Relaxed surfaces of MnGa3Ru4 (Im-3m)

Miller indices refer to the conventional cell with roughly a = 6.0 Å. A slab's termination, or an adsorbate's site, needn't be the most stable one. Unless it was free, the lattice is the bulk crystal's, which may come from another functional.

A (110) slab with N added as an adsorbate (6 Ga, 2 Mn, 1 N and 8 Ru atoms, net moment 5 μB), relaxed in RPBE with the first 8 atoms held:
17
Lattice="5.2596 0 0 -1.7532 4.9588 0 0 0 20.8616" pbc="T T F"
Ga 3.455 1.276 5.89
Ga 0.051 3.683 5.89
Ru 0.859 1.215 6.039
Ru 2.647 3.744 6.039
Ga 0 0 8.107
Ru 2.63 0 8.107
Ru -0.877 2.479 8.107
Mn 1.753 2.479 8.107
Ga 3.513 1.235 10.192
Ga 0.011 3.711 10.209
Ru 0.891 1.23 10.268
Ru 2.643 3.709 10.268
Ru 2.63 0.094 12.374
Ru 4.294 2.448 12.374
Ga 1.63 2.567 12.436
Mn -1.732 4.944 12.483
N 4.002 0.889 13.452

A (110) slab (6 Ga, 2 Mn and 8 Ru atoms, net moment 5.4 μB), relaxed in RPBE with the first 8 atoms held:
16
Lattice="5.2596 0 0 -1.7532 4.9588 0 0 0 20.8616" pbc="T T F"
Ga 3.455 1.276 5.89
Ga 0.051 3.683 5.89
Ru 0.859 1.215 6.039
Ru 2.647 3.744 6.039
Ga 0 0 8.107
Ru 2.63 0 8.107
Ru -0.877 2.479 8.107
Mn 1.753 2.479 8.107
Ga 3.542 1.215 10.181
Ga 0.017 3.707 10.216
Ru 0.918 1.247 10.277
Ru 2.637 3.677 10.277
Ru 2.636 0.074 12.288
Ru 4.315 2.449 12.288
Mn -1.725 4.939 12.404
Ga 1.675 2.534 12.565
